Relaxed point defects in HfSn3O8 (Pmmm)

Each is one defect in a periodic cell, named by the atoms that it adds and removes. Nearby atoms may have rearranged, and its site needn't be the most stable one. Unless it was free, the lattice is the bulk crystal's, which may come from another functional.

Sn in place of one O atom (Hf8O63Sn25, charge +2), loosely relaxed in r2SCAN:
96
Lattice="0 6.7641 -6.4076 0 6.7641 6.4076 13.5318 0 0" pbc="T T T"
O 6.754 5.397 -4.804
O 13.52 5.451 -4.806
Sn 3.305 6.693 -4.807
Sn 10.118 6.737 -4.806
O 13.508 8.076 -4.806
O 2.048 6.811 -3.214
O 4.683 6.793 -3.227
O 8.787 6.756 -3.206
O 11.417 6.777 -3.212
Hf 13.488 6.761 -3.203
O 1.325 10.116 -3.195
Sn 6.751 6.58 -3.143
O 5.359 10.038 -3.109
Sn 10.275 10.052 -3.111
O 8.266 10.151 -2.905
O 10.248 1.995 -1.675
O 3.373 4.743 -1.656
O 3.323 2.084 -1.613
Sn 6.737 3.337 -1.622
Hf 0 3.374 -1.642
O 10.247 4.672 -1.639
O 13.518 5.443 -1.609
Sn 10.132 6.712 -1.587
Sn 3.356 6.804 -1.603
O 6.742 8.043 -1.65
O 13.488 8.07 -1.595
O 3.325 8.848 -1.592
Hf 0 10.139 -1.562
Sn 6.736 10.103 -1.581
O 10.251 11.436 -1.564
O 6.7 5.399 -1.526
O 10.249 8.759 -1.53
O 3.368 11.505 -1.549
O 8.264 3.381 -0.294
O 5.358 3.27 -0.096
Sn 10.274 3.287 -0.093
Sn 3.331 3.468 -0.064
Sn 6.748 13.355 -0.054
O 2.045 0.049 0.01
O 4.676 0.024 0.018
O 11.417 0.014 0.008
O 1.325 3.352 -0.01
O 12.251 3.395 0.025
O 2.051 6.746 -0.002
O 8.78 6.724 -0.01
O 11.416 6.651 0.047
O 4.67 6.789 -0.006
Sn 6.713 6.847 -0.014
Hf 13.505 6.75 0.004
O 1.317 10.146 0.003
Sn 3.375 10.131 0.009
O 5.439 10.133 0.008
O 8.07 10.139 0.001
Sn 10.14 10.13 0.018
O 12.21 10.136 0.014
O 8.788 13.52 0.002
O 3.618 2.074 1.602
Sn 5.786 2.109 1.6
O 10.099 2.063 1.603
Hf 0.051 3.376 1.601
Sn 7.748 3.917 1.604
O 9.818 4.607 1.601
O 3.365 4.694 1.601
O 0.026 5.435 1.601
O 6.714 5.601 1.602
Sn 3.362 6.771 1.601
Sn 10.082 6.769 1.602
O 6.75 8.108 1.604
O 13.502 8.064 1.602
O 3.367 8.826 1.602
O 10.115 8.814 1.602
Sn 6.768 10.115 1.603
Hf 13.524 10.137 1.602
O 3.382 11.44 1.601
O 10.12 11.45 1.602
O 12.251 3.395 3.178
O 2.05 6.746 3.203
O 8.78 6.72 3.214
O 11.415 6.652 3.157
Hf 13.504 6.75 3.199
O 4.669 6.786 3.209
Sn 6.712 6.841 3.221
O 1.317 10.147 3.2
Sn 3.375 10.132 3.194
O 5.439 10.137 3.197
O 8.07 10.144 3.204
Sn 10.14 10.13 3.186
O 12.21 10.137 3.189
Sn 3.33 3.468 3.266
O 6.699 5.401 4.74
O 13.518 5.442 4.811
Sn 10.131 6.711 4.791
Sn 3.353 6.803 4.805
O 6.742 8.044 4.849
O 13.488 8.07 4.798
Hf 13.487 6.761 6.406

Sn in place of one O atom (Hf8O63Sn25, charge +4), loosely relaxed in r2SCAN:
96
Lattice="0 6.7641 -6.4076 0 6.7641 6.4076 13.5318 0 0" pbc="T T T"
O 13.489 5.423 -4.806
O 6.729 5.488 -4.806
Sn 3.323 6.708 -4.806
Sn 10.136 6.665 -4.805
O 13.481 8.041 -4.806
Sn 3.386 3.387 -3.207
O 5.47 3.406 -3.172
O 8.052 3.451 -3.174
O 8.781 6.692 -3.203
O 11.396 6.71 -3.173
Hf 13.485 6.733 -3.201
O 2.059 6.805 -3.224
O 4.731 6.866 -3.234
O 1.322 10.123 -3.219
O 5.414 10.112 -3.208
O 12.231 10.058 -3.188
Sn 6.766 6.582 -3.106
Sn 10.249 9.896 -3.126
O 10.026 1.914 -1.694
O 6.838 8.082 -1.658
Sn 6.77 10.147 -1.66
O 3.358 2.124 -1.582
Hf 0.025 3.343 -1.635
O 10.135 4.577 -1.563
O 3.403 4.773 -1.648
O 13.52 5.413 -1.604
Sn 10.086 6.613 -1.578
Sn 3.343 6.838 -1.617
O 13.52 8.041 -1.6
O 3.358 8.889 -1.623
Hf 0.025 10.107 -1.569
O 10.137 11.341 -1.64
O 3.4 11.537 -1.556
Sn 6.769 3.382 -1.543
O 6.719 5.435 -1.469
O 10.025 8.677 -1.51
Sn 10.25 3.131 -0.077
Sn 6.766 13.35 -0.097
O 2.059 0.041 0.02
O 4.731 0.102 0.029
O 5.414 3.344 0.005
O 12.232 3.294 -0.016
O 1.322 3.359 0.015
Sn 3.334 3.508 -0.044
Hf 0.007 6.727 -0.008
O 11.422 6.705 -0.028
O 2.057 6.769 -0.002
O 4.645 6.881 -0.023
Sn 6.646 6.927 -0.007
O 1.321 10.133 0.023
Sn 10.126 10.114 0.002
O 12.181 10.086 -0.013
Sn 3.385 10.151 0.004
O 5.469 10.167 -0.032
O 8.052 10.212 -0.029
O 8.781 13.456 0
O 11.395 13.474 -0.031
Hf 13.484 13.497 -0.003
O 8.147 3.362 0.06
O 8.732 6.444 0.171
O 10.139 1.954 1.602
O 3.631 2.097 1.602
Sn 5.793 2.139 1.603
Hf 0.008 3.344 1.602
O 10.159 4.576 1.602
O 3.369 4.742 1.602
Sn 8.145 4.66 1.6
O 13.485 5.413 1.602
O 6.451 5.596 1.601
Sn 3.352 6.81 1.602
Sn 10.278 6.828 1.602
O 13.464 8.035 1.602
O 6.805 8.164 1.603
O 10.037 8.81 1.602
O 3.405 8.855 1.602
Hf 13.507 10.112 1.602
Sn 6.754 10.189 1.602
O 10.122 11.404 1.602
O 3.438 11.461 1.602
O 8.732 6.445 3.033
O 8.146 3.366 3.143
Sn 3.333 3.509 3.248
Hf 0.007 6.726 3.211
O 11.422 6.704 3.232
O 2.057 6.768 3.205
O 4.645 6.88 3.227
Sn 6.646 6.923 3.211
O 1.321 10.134 3.181
Sn 10.126 10.115 3.201
O 12.182 10.087 3.217
O 6.718 5.436 4.677
O 13.521 5.413 4.808
Sn 10.085 6.612 4.781
Sn 3.343 6.838 4.821
O 13.519 8.041 4.804
O 6.839 8.081 4.859

Sn in place of one O atom (Hf8O63Sn25, charge +6), loosely relaxed in r2SCAN:
96
Lattice="0 6.7641 -6.4076 0 6.7641 6.4076 13.5318 0 0" pbc="T T T"
O 6.451 8.215 -4.982
O 0.097 5.35 -4.812
O 6.824 5.522 -4.777
Sn 3.261 6.597 -4.752
Sn 10.193 6.802 -4.798
O 13.511 7.946 -4.768
O 4.698 6.67 -3.263
O 8.801 6.955 -3.281
O 1.223 10.008 -3.327
Hf 0.009 6.607 -3.211
O 11.476 6.657 -3.152
Sn 6.741 6.9 -3.24
O 8.035 10.092 -3.195
Sn 10.055 10.188 -3.154
Sn 3.331 3.336 -3.105
O 5.402 3.504 -3.133
O 2.051 6.745 -3.129
O 12.121 10.236 -3.013
Hf 13.13 3.142 -1.815
O 3.232 11.366 -1.651
O 10.454 2.132 -1.64
Sn 6.846 3.589 -1.623
O 10.114 4.713 -1.618
O 6.861 5.602 -1.631
Sn 10.043 6.797 -1.628
Sn 3.511 6.853 -1.648
O 13.484 7.961 -1.65
O 6.619 8.168 -1.631
O 3.406 8.849 -1.65
O 10.132 8.85 -1.594
Hf 0.065 10.064 -1.558
Sn 6.695 10.212 -1.609
O 10.054 11.508 -1.575
O 3.381 1.946 -1.548
O 3.2 4.72 -1.533
O 0.269 5.182 -1.354
O 8.897 0.243 -0.002
Sn 4.664 2.003 -0.001
O 12.299 3.341 -0.002
O 8.121 3.38 -0.002
Sn 10.155 3.407 -0.001
O 5.534 3.743 -0.001
Sn 1.915 4.771 -0.003
O 11.372 6.7 -0.002
O 2.087 6.776 -0.002
O 4.71 6.783 -0.002
Sn 6.768 6.886 -0.002
O 8.794 6.853 -0.002
Hf 13.305 6.881 -0.001
O 1.351 9.963 -0.001
Sn 3.392 10.112 -0.001
O 12.248 10.074 -0.001
O 8.006 10.178 -0.002
Sn 10.108 10.161 -0.002
O 5.399 10.306 -0.002
Hf 13.512 13.388 -0.002
O 2.05 13.457 -0.001
O 4.662 13.49 -0.001
Sn 6.923 13.45 -0.002
O 11.484 13.473 -0.001
O 0.267 5.185 1.352
O 3.38 1.946 1.548
O 3.197 4.72 1.527
O 10.45 2.131 1.637
Sn 6.848 3.59 1.621
O 10.114 4.714 1.616
O 6.863 5.603 1.628
Sn 10.043 6.797 1.625
Sn 3.51 6.852 1.645
O 13.486 7.961 1.646
O 6.619 8.168 1.627
O 3.406 8.847 1.646
O 10.131 8.85 1.591
Hf 0.066 10.065 1.558
Sn 6.695 10.212 1.605
O 3.23 11.365 1.649
O 10.051 11.509 1.571
Hf 13.134 3.142 1.81
O 12.119 10.238 3.007
Sn 3.33 3.34 3.102
O 5.401 3.504 3.129
O 2.051 6.745 3.126
O 11.476 6.658 3.149
Sn 10.055 10.19 3.15
Hf 0.009 6.608 3.207
Sn 6.741 6.901 3.237
O 8.035 10.091 3.192
O 4.698 6.67 3.259
O 8.801 6.956 3.278
O 1.223 10.007 3.326
Sn 3.261 6.598 4.749
O 0.099 5.35 4.808
O 6.822 5.522 4.774
Sn 10.194 6.802 4.794
O 13.509 7.946 4.765
O 6.452 8.214 4.978

Sn in place of one O atom (Hf8O63Sn25, charge +3, atomic moments summing to 0.8 μB), loosely relaxed in r2SCAN:
96
Lattice="0 6.7641 -6.4076 0 6.7641 6.4076 13.5318 0 0" pbc="T T T"
O 6.759 5.436 -4.805
O -0.001 5.454 -4.806
Sn 3.283 6.694 -4.807
Sn 10.129 6.714 -4.806
O 13.51 8.075 -4.806
O 4.719 6.854 -3.259
O 1.322 3.385 -3.206
O 5.446 3.393 -3.211
O 8.063 3.391 -3.192
O 8.788 6.744 -3.204
O 11.411 6.748 -3.199
O 2.058 6.816 -3.205
Hf 13.486 6.761 -3.2
O 1.334 10.127 -3.193
O 5.398 10.078 -3.177
Sn 6.773 6.549 -3.106
Sn 10.279 10.001 -3.116
O 8.22 10.034 -2.996
O 10.207 1.971 -1.679
O 3.411 4.767 -1.659
O 6.737 8.039 -1.655
O 3.374 2.113 -1.594
Sn 6.728 3.329 -1.612
Hf 0.005 3.377 -1.638
O 10.183 4.636 -1.61
O 13.52 5.445 -1.606
Sn 10.127 6.682 -1.575
Sn 3.363 6.83 -1.606
O 13.485 8.072 -1.598
O 3.376 8.877 -1.612
Hf 0.006 10.141 -1.566
Sn 6.728 10.094 -1.591
O 10.185 11.4 -1.593
O 6.711 5.383 -1.49
O 10.208 8.735 -1.525
O 3.407 11.53 -1.545
O 8.219 3.265 -0.206
Sn 10.278 3.237 -0.088
Sn 3.338 3.506 -0.059
Sn 6.771 13.321 -0.094
O 2.056 0.052 0
O 5.397 3.31 -0.027
O 1.334 3.364 -0.011
O 12.25 3.389 0.024
O 11.413 6.644 0.044
O 8.764 6.68 0.01
O 2.056 6.774 -0.01
O 4.669 6.814 -0.006
Hf 13.509 6.754 0.003
Sn 6.703 6.866 -0.007
O 1.322 10.148 0.002
Sn 3.374 10.142 0.007
Sn 10.14 10.12 0.017
O 12.204 10.142 0.008
O 5.445 10.152 0.008
O 8.062 10.151 -0.011
O 8.789 13.508 0
O 11.411 13.513 -0.005
O 4.714 0.087 0.052
O 10.124 2.029 1.602
O 3.598 2.089 1.602
Sn 5.717 2.057 1.602
Hf 0.057 3.379 1.602
Sn 7.769 3.995 1.602
O 9.811 4.584 1.601
O 3.365 4.723 1.601
O 0.036 5.44 1.601
O 6.641 5.59 1.602
Sn 3.349 6.799 1.601
Sn 10.097 6.769 1.602
O 6.762 8.123 1.604
O 13.494 8.068 1.602
O 3.379 8.844 1.602
O 10.099 8.808 1.602
Sn 6.773 10.136 1.602
Hf 13.521 10.14 1.602
O 10.106 11.437 1.602
O 3.398 11.452 1.601
O 12.251 3.39 3.179
O 11.413 6.644 3.16
O 8.764 6.676 3.194
O 2.055 6.774 3.213
O 4.668 6.813 3.209
Hf 13.509 6.754 3.201
Sn 6.703 6.863 3.213
Sn 3.375 10.143 3.196
Sn 10.14 10.12 3.187
O 12.204 10.143 3.195
Sn 3.338 3.506 3.262
O 6.71 5.385 4.7
O 13.52 5.444 4.809
Sn 10.127 6.682 4.779
Sn 3.362 6.829 4.808
O 13.485 8.073 4.801
O 6.737 8.04 4.856
Hf 13.485 6.761 6.403

Sn in place of one O atom (Hf8O63Sn25, charge +5, atomic moments summing to 0.7 μB), loosely relaxed in r2SCAN:
96
Lattice="0 6.7641 -6.4076 0 6.7641 6.4076 13.5318 0 0" pbc="T T T"
O 6.463 8.201 -4.983
O 0.066 5.382 -4.807
O 6.806 5.506 -4.773
Sn 10.172 6.807 -4.797
O 13.516 7.995 -4.783
Sn 3.254 6.59 -4.75
O 4.692 6.688 -3.259
O 8.786 6.935 -3.268
Hf 13.518 6.633 -3.187
O 11.452 6.701 -3.164
Sn 6.731 6.885 -3.235
O 8.044 10.101 -3.192
Sn 10.072 10.184 -3.165
O 1.262 3.28 -3.106
Sn 3.355 3.323 -3.127
O 5.422 3.466 -3.143
O 2.043 6.744 -3.141
O 12.138 10.204 -3.057
Hf 13.214 3.218 -1.783
O 3.398 1.94 -1.551
O 10.344 2.126 -1.626
Sn 6.854 3.577 -1.624
O 3.265 4.714 -1.578
O 10.106 4.723 -1.62
O 6.839 5.588 -1.628
Sn 3.482 6.809 -1.641
Sn 10.051 6.803 -1.62
O 13.506 7.999 -1.629
O 6.644 8.157 -1.628
O 3.387 8.817 -1.634
O 10.126 8.858 -1.593
Hf 0.056 10.089 -1.564
Sn 6.709 10.198 -1.606
O 3.283 11.359 -1.639
O 10.07 11.508 -1.585
O 0.145 5.291 -1.465
O 8.877 0.194 -0.002
Sn 4.68 1.988 -0.001
O 8.118 3.392 -0.002
Sn 10.157 3.418 -0.001
O 12.271 3.367 -0.001
O 5.538 3.728 -0.002
Sn 2.008 4.538 -0.004
O 2.078 6.614 -0.001
O 11.38 6.734 -0.002
O 4.704 6.793 -0.001
O 8.789 6.848 -0.002
Hf 13.347 6.839 0
Sn 6.761 6.873 -0.002
O 1.348 10.014 -0.001
Sn 3.395 10.092 -0.002
O 12.24 10.112 -0.001
O 8.02 10.194 -0.002
Sn 10.119 10.172 -0.001
O 5.411 10.27 -0.001
O 2.052 13.443 -0.002
Sn 6.91 13.425 -0.002
Hf 13.5 13.442 -0.002
O 4.666 13.479 -0.002
O 11.464 13.495 -0.001
O 3.397 1.94 1.549
O 0.139 5.292 1.464
O 10.343 2.125 1.623
Sn 6.855 3.578 1.621
O 3.263 4.713 1.573
O 10.107 4.723 1.618
O 6.839 5.588 1.625
Sn 3.481 6.809 1.638
Sn 10.051 6.803 1.617
O 13.51 8 1.627
O 6.644 8.157 1.623
O 3.388 8.817 1.63
O 10.126 8.858 1.59
Hf 0.056 10.089 1.562
Sn 6.709 10.198 1.603
O 3.282 11.358 1.635
O 10.068 11.509 1.582
Hf 13.216 3.218 1.779
O 1.262 3.281 3.104
Sn 3.355 3.324 3.124
O 5.423 3.466 3.139
O 2.043 6.744 3.138
O 12.137 10.206 3.053
Hf 13.518 6.633 3.184
O 11.452 6.702 3.161
Sn 6.731 6.886 3.232
O 8.045 10.101 3.189
Sn 10.071 10.185 3.161
O 4.692 6.688 3.256
O 8.786 6.935 3.266
Sn 3.255 6.591 4.746
O 0.068 5.382 4.803
O 6.805 5.506 4.77
Sn 10.173 6.807 4.794
O 13.512 7.995 4.78
O 6.464 8.201 4.979
